Relaxed surfaces of InNTi3 (Pm-3m)

Miller indices refer to the conventional cell with roughly a = 4.2 Å. A slab's termination, or an adsorbate's site, needn't be the most stable one. Unless it was free, the lattice is the bulk crystal's, which may come from another functional.

A (100) slab (4 In, 4 N and 12 Ti atoms, net moment 1.4 μB), relaxed in r2SCAN with the first 10 atoms held:
20
Lattice="4.2514 0 0 0 4.2514 0 0 0 28.9905" pbc="T T F"
N 2.126 2.126 5.97
Ti 2.126 0 6.219
Ti 0 2.126 6.219
Ti 2.126 2.126 8.139
In 0 0 8.15
Ti 2.126 0 10.209
Ti 0 2.126 10.209
N 2.126 2.126 10.178
In 0 0 12.235
Ti 2.126 2.126 12.213
Ti 2.126 0 14.284
Ti 0 2.126 14.284
N 2.126 2.126 14.261
In 0 0 16.328
Ti 2.126 2.126 16.305
N 2.126 2.126 18.342
Ti 2.126 0 18.392
Ti 0 2.126 18.392
Ti 2.126 2.126 20.319
In 0 0 20.478

A (100) slab with H added as an adsorbate (1 H, 8 In, 8 N and 24 Ti atoms, net moment 1.7 μB), relaxed in r2SCAN with the first 20 atoms held:
41
Lattice="4.2514 4.2514 0 -4.2514 4.2514 0 0 0 28.9905" pbc="T T F"
In 0 0 6.029
In 0 4.251 6.029
Ti -2.126 2.126 6.186
Ti 2.126 2.126 6.186
Ti 0 2.126 8.112
Ti -2.126 4.251 8.112
Ti 2.126 4.251 8.112
Ti 0 6.377 8.112
N -2.126 2.126 8.162
N 2.126 2.126 8.162
In 0 0 10.178
Ti -2.126 2.126 10.2
Ti 2.126 2.126 10.2
In 0 4.251 10.178
N -2.126 2.126 12.235
Ti 0 2.126 12.204
N 2.126 2.126 12.235
Ti -2.126 4.251 12.204
Ti 2.126 4.251 12.204
Ti 0 6.377 12.204
In -0.003 0.003 14.252
Ti -2.129 2.129 14.282
Ti 2.123 2.129 14.282
In -0.003 4.254 14.257
N -2.131 2.131 16.321
Ti -0.005 2.122 16.275
N 2.12 2.131 16.321
Ti -2.14 4.257 16.275
Ti 2.129 4.257 16.275
Ti -0.005 6.391 16.275
In -0.008 4.259 18.281
In -0.009 0.009 18.372
Ti -2.134 2.134 18.363
Ti 2.118 2.134 18.363
Ti -0.011 2.166 20.294
Ti -2.107 4.262 20.293
Ti 2.085 4.262 20.294
Ti -0.011 6.358 20.293
N -2.137 2.137 20.528
N 2.115 2.137 20.528
H -0.008 4.259 21.034
